Relaxed structures: Fm-3m LiF(100) on I4/mmm Rb2CaH4(001)

5 cells of LiF(100) on 2 of Rb2CaH4(001), with [031] along [1-10]; the film is strained by +0.5% and +0.5% in the plane and −0.1% along its normal. The learned potential PET-MAD placed the film on the substrate, for up to three pairs of terminations. DFT then relaxed up to 6 Å on each side of the interface, with the rest of the substrate held and the rest of the film rigid, and the same atoms of each slab alone.

The interface (6 Ca, 45 F, 24 H, 45 Li and 12 Rb atoms), relaxed in r2SCAN+rVV10:
132
Lattice="4.459 4.459 0 -4.459 4.459 0 0 0 51.2" pbc="T T F"
H 0 4.451 6.66
H 0 8.91 6.66
Rb -2.229 6.684 6.757
Rb 2.23 6.684 6.757
Ca -0.001 0.001 8.953
H 0.004 2.231 8.973
H -2.232 4.461 8.97
Ca -0.001 4.46 8.953
H 2.227 4.461 8.97
H 0.003 6.69 8.973
Rb -2.23 2.229 11.126
Rb 2.229 2.229 11.126
H 0 0 11.25
H 0 4.459 11.25
H -2.229 2.229 14.003
H 2.229 2.229 14.003
Rb 0 0 14.126
Rb 0 4.459 14.126
Ca -2.23 2.229 16.304
H 0 2.229 16.304
Ca 2.229 2.229 16.304
H -2.229 4.459 16.304
H 2.229 4.459 16.304
H 0 6.688 16.304
Rb 0 0 18.483
Rb 0 4.459 18.483
H -2.23 2.229 18.606
H 2.229 2.229 18.606
H 0 0 21.359
H 0 4.459 21.359
Rb -2.229 2.229 21.482
Rb 2.229 2.229 21.482
H 0.003 2.224 23.649
Ca 0.001 4.458 23.645
Ca 0.002 0.001 23.666
H -2.234 4.46 23.656
H 2.237 4.459 23.653
H 0.002 6.694 23.662
Rb -2.229 2.231 25.835
Rb 2.23 2.232 25.831
H 0.005 4.443 25.9
H 0.001 0.009 26.036
Li -0.002 0.024 28.215
F -0.918 1.838 28.547
F 2.644 3.57 28.548
F -2.649 5.402 28.547
F 0.914 7.132 28.549
Li 0.837 2.733 28.719
Li -1.76 3.645 28.722
Li 1.753 5.326 28.727
Li -0.845 6.245 28.728
F -0.003 4.489 28.762
F -0.003 0.027 30.612
Li -0.888 1.778 30.599
F 0.891 2.689 30.632
F -1.8 3.593 30.633
Li 2.705 3.602 30.603
Li -2.713 5.37 30.598
F 1.795 5.38 30.635
F -0.897 6.284 30.635
Li 0.881 7.196 30.602
Li -0.004 4.486 30.674
Li -0.004 0.028 32.612
F -0.892 1.812 32.614
Li 0.891 2.696 32.617
Li -1.795 3.59 32.616
F 2.672 3.597 32.614
F -0.003 4.486 32.617
F -2.678 5.376 32.614
Li 1.787 5.382 32.617
Li -0.901 6.276 32.618
F 0.887 7.161 32.614
F -0.003 0.027 34.602
Li -0.895 1.811 34.602
F 0.889 2.703 34.602
F -1.787 3.595 34.602
Li 2.672 3.595 34.602
Li -0.003 4.486 34.602
Li -2.678 5.378 34.602
F 1.78 5.378 34.602
F -0.895 6.27 34.602
Li 0.889 7.162 34.602
Li -0.003 0.027 36.583
F -0.895 1.811 36.583
Li 0.889 2.703 36.583
Li -1.787 3.595 36.583
F 2.672 3.595 36.583
F -0.003 4.486 36.583
F -2.678 5.378 36.583
Li 1.78 5.378 36.583
Li -0.895 6.27 36.583
F 0.889 7.162 36.583
F -0.003 0.027 38.564
Li -0.895 1.811 38.564
F 0.889 2.703 38.564
F -1.787 3.595 38.564
Li 2.672 3.595 38.564
Li -0.003 4.486 38.564
Li -2.678 5.378 38.564
F 1.78 5.378 38.564
F -0.895 6.27 38.564
Li 0.889 7.162 38.564
Li -0.003 0.027 40.544
F -0.895 1.811 40.544
Li 0.889 2.703 40.544
Li -1.787 3.595 40.544
F 2.672 3.595 40.544
F -0.003 4.486 40.544
F -2.678 5.378 40.544
Li 1.78 5.378 40.544
Li -0.895 6.27 40.544
F 0.889 7.162 40.544
F -0.001 0.027 42.526
Li -0.89 1.813 42.538
F 0.891 2.703 42.526
F -1.784 3.594 42.526
Li 2.677 3.597 42.538
Li 0.002 4.489 42.538
Li -2.674 5.38 42.538
F 1.783 5.378 42.526
F -0.893 6.27 42.526
Li 0.893 7.164 42.538
Li -0.002 0.027 44.465
F -0.891 1.811 44.547
Li 0.89 2.702 44.465
Li -1.785 3.594 44.465
F 2.676 3.595 44.547
F 0.001 4.487 44.547
F -2.674 5.379 44.547
Li 1.782 5.378 44.465
Li -0.894 6.27 44.465
F 0.893 7.162 44.547

The strained slab of Fm-3m LiF(100) alone (45 F and 45 Li atoms), relaxed in r2SCAN+rVV10:
90
Lattice="4.459 4.459 0 -4.459 4.459 0 0 0 30.24" pbc="T T F"
Li -0.002 0.025 7.229
F -0.892 1.81 7.17
Li 0.889 2.701 7.229
Li -1.784 3.593 7.23
F 2.675 3.593 7.17
F -0.001 4.485 7.17
F -2.676 5.377 7.17
Li 1.781 5.377 7.229
Li -0.894 6.268 7.229
F 0.892 7.16 7.17
F -0.001 0.026 9.176
Li -0.894 1.808 9.164
F 0.891 2.702 9.176
F -1.784 3.593 9.176
Li 2.673 3.593 9.164
Li -0.002 4.484 9.166
Li -2.679 5.376 9.163
F 1.783 5.377 9.176
F -0.893 6.269 9.176
Li 0.89 7.161 9.163
Li -0.003 0.026 11.159
F -0.894 1.81 11.157
Li 0.889 2.701 11.158
Li -1.787 3.593 11.157
F 2.674 3.594 11.157
F -0.002 4.486 11.157
F -2.677 5.377 11.157
Li 1.78 5.377 11.158
Li -0.896 6.269 11.157
F 0.89 7.161 11.157
F -0.003 0.027 13.142
Li -0.895 1.81 13.142
F 0.889 2.702 13.142
F -1.786 3.594 13.142
Li 2.673 3.594 13.142
Li -0.003 4.486 13.142
Li -2.678 5.378 13.142
F 1.781 5.378 13.142
F -0.895 6.269 13.142
Li 0.889 7.161 13.142
Li -0.003 0.027 15.122
F -0.895 1.81 15.122
Li 0.889 2.702 15.122
Li -1.786 3.594 15.122
F 2.673 3.594 15.122
F -0.003 4.486 15.122
F -2.678 5.378 15.122
Li 1.781 5.378 15.122
Li -0.895 6.269 15.122
F 0.889 7.161 15.122
F -0.003 0.027 17.103
Li -0.895 1.81 17.103
F 0.889 2.702 17.103
F -1.786 3.594 17.103
Li 2.673 3.594 17.103
Li -0.003 4.486 17.103
Li -2.678 5.378 17.103
F 1.781 5.378 17.103
F -0.895 6.269 17.103
Li 0.889 7.161 17.103
Li -0.003 0.027 19.084
F -0.895 1.81 19.084
Li 0.889 2.702 19.084
Li -1.786 3.594 19.084
F 2.673 3.594 19.084
F -0.003 4.486 19.084
F -2.678 5.378 19.084
Li 1.781 5.378 19.084
Li -0.895 6.269 19.084
F 0.889 7.161 19.084
F -0.001 0.027 21.066
Li -0.89 1.813 21.077
F 0.891 2.702 21.066
F -1.784 3.594 21.066
Li 2.677 3.596 21.077
Li 0.002 4.488 21.077
Li -2.673 5.38 21.077
F 1.783 5.377 21.066
F -0.892 6.269 21.066
Li 0.894 7.163 21.077
Li -0.001 0.026 23.005
Li 0.89 2.702 23.005
Li -1.785 3.594 23.005
Li 1.782 5.377 23.005
Li -0.893 6.269 23.005
F -0.891 1.811 23.086
F 2.677 3.594 23.086
F 0.001 4.486 23.086
F -2.674 5.378 23.086
F 0.893 7.162 23.086
